Relaxed structures from a DFT study of B on C's site next to interstitial H in SiC (P63mc); 4H polytype, on the quasi-cubic site of C

They can include metastable forms, forms that only their symmetry keeps from distorting, and reference structures, such as a clean host or a free molecule. Many lattices were held, and may come from another functional. Learned potentials proposed many of the starting structures, and made any amorphous part.

A supercell with the defect (1 B, 79 C, 1 H and 80 Si atoms, charge -1, net moment 1 μB), relaxed in HSE06:
161
Lattice="-6.1558 10.6622 0 7.6948 -2.6655 -10.0772 -12.3116 -5.3311 0" pbc="T T T"
Si -3.08 -0.003 -10.071
Si -4.634 2.665 -10.056
Si -3.085 5.347 -10.055
Si 0.002 5.333 -10.073
C -6.156 -5.33 -8.197
C -3.072 -5.334 -8.197
C -7.693 -2.667 -8.191
C -4.618 -2.668 -8.197
C -1.531 -2.66 -8.204
C 1.541 -2.661 -8.187
C 4.618 -2.661 -8.185
C -9.232 -0.003 -8.19
C -6.155 -0.006 -8.185
C -3.082 -0.004 -8.18
C 0.002 0.002 -8.187
C 3.08 0.002 -8.188
C -10.774 2.658 -8.203
C -7.695 2.653 -8.201
C -4.625 2.662 -8.173
C -1.54 2.666 -8.187
C 1.541 2.666 -8.187
C -6.146 5.336 -8.2
C -3.076 5.342 -8.17
C 0.002 5.334 -8.183
Si -4.622 -6.231 -7.577
Si -6.153 -3.557 -7.557
Si 0 -3.552 -7.561
Si -3.071 -3.546 -7.578
Si -7.695 -0.893 -7.556
Si -1.538 -0.888 -7.558
Si 1.539 -0.885 -7.556
Si 4.621 -0.885 -7.551
Si -9.235 1.775 -7.562
Si -6.159 1.769 -7.551
Si -3.079 1.774 -7.554
Si -0.001 1.779 -7.559
Si 3.079 1.777 -7.557
Si -7.676 4.429 -7.587
Si -4.616 4.443 -7.553
Si -1.538 4.442 -7.556
Si 1.539 4.442 -7.557
Si 0 7.109 -7.557
Si -4.617 -0.898 -7.547
Si -3.077 7.115 -7.549
C -7.68 -6.214 -5.654
C -9.232 -3.556 -5.661
C -6.157 -3.555 -5.664
C -3.054 -3.55 -5.704
C -10.771 -0.89 -5.662
C -7.694 -0.894 -5.661
C -4.614 -0.91 -5.651
C -1.536 -0.888 -5.664
C 1.541 -0.887 -5.661
C -12.312 1.773 -5.664
C -9.232 1.772 -5.667
C -6.15 1.762 -5.661
C -3.079 1.772 -5.659
C 0.001 1.778 -5.663
C -10.766 4.419 -5.703
C -7.641 4.407 -5.714
C -4.608 4.441 -5.662
C -1.537 4.439 -5.661
C -6.152 7.107 -5.667
C -3.074 7.113 -5.656
Si -9.181 5.301 -5.157
Si -9.226 -5.332 -5.038
Si -6.117 -5.32 -5.019
Si -10.77 -2.665 -5.04
Si -7.69 -2.669 -5.036
Si -4.606 -2.707 -5.018
Si -1.536 -2.666 -5.042
Si -9.229 -0.001 -5.038
Si -6.149 -0.011 -5.036
Si -3.078 -0.008 -5.037
Si 0 0.002 -5.04
Si -13.843 2.671 -5.035
Si -10.77 2.663 -5.042
Si -7.687 2.653 -5.042
Si -4.618 2.663 -5.038
Si -1.541 2.663 -5.039
Si -6.145 5.329 -5.042
Si -3.073 5.333 -5.039
Si 0 5.33 -5.04
Si -4.615 7.998 -5.038
H -10.192 5.886 -3.925
C -10.774 -2.664 -3.151
C -12.317 -0.012 -3.151
C 0.001 0.012 -3.151
C -10.798 2.635 -3.151
C -7.696 2.65 -3.157
B -9.261 5.344 -3.174
C -6.139 5.34 -3.157
C -3.073 5.332 -3.15
C -7.682 8.033 -3.152
C -9.247 -5.332 -3.149
C -7.698 -2.665 -3.145
C -4.637 -2.638 -3.121
C -9.238 -0.002 -3.15
C -6.159 0.004 -3.147
C -3.08 0.003 -3.148
C -13.851 2.663 -3.147
C -4.625 2.669 -3.148
C -1.544 2.665 -3.15
C -12.35 5.331 -3.12
C -4.617 8.001 -3.15
Si -10.777 -4.438 -2.524
Si -7.713 -4.447 -2.517
Si -12.315 -1.781 -2.523
Si -9.236 -1.774 -2.524
Si -6.158 -1.758 -2.515
Si -3.084 -1.773 -2.513
Si -13.849 0.887 -2.524
Si -10.781 0.877 -2.523
Si -7.695 0.891 -2.53
Si -4.62 0.891 -2.522
Si -1.543 0.89 -2.525
Si -9.251 3.529 -2.524
Si -15.389 3.553 -2.523
Si -12.315 3.556 -2.512
Si -6.176 3.566 -2.526
Si -3.083 3.555 -2.524
Si -7.682 6.248 -2.526
Si -4.613 6.221 -2.528
Si -6.152 8.898 -2.525
Si -10.849 6.262 -2.428
C -10.775 -4.443 -0.629
C -12.313 -1.779 -0.627
C -9.235 -1.775 -0.628
C -6.16 -1.767 -0.618
C -13.85 0.888 -0.627
C -10.775 0.886 -0.625
C -7.693 0.894 -0.631
C -4.617 0.892 -0.623
C -1.54 0.889 -0.627
C -9.243 3.546 -0.611
C -15.388 3.55 -0.627
C -12.311 3.555 -0.613
C -6.161 3.559 -0.625
C -3.08 3.555 -0.627
C -13.86 6.222 -0.618
C -10.802 6.239 -0.555
C -7.69 6.232 -0.612
C -4.615 6.22 -0.628
C -9.234 8.887 -0.613
C -6.153 8.886 -0.627
Si -10.773 -2.666 -0.007
Si -7.695 -2.661 -0.006
Si -12.314 -0.002 -0.006
Si -9.232 0.004 -0.012
Si -6.16 0.006 -0.002
Si -3.08 0.002 0
Si -0.002 -0.003 -0.009
Si -13.85 2.662 0
Si -7.702 2.669 -0.004
Si -4.622 2.669 -0.004
Si -1.543 2.665 -0.007
Si -15.395 5.326 -0.008
Si -9.237 5.333 -0.01
Si -6.161 5.336 -0.003
Si -3.08 5.331 -0.005
Si -4.617 7.994 -0.005
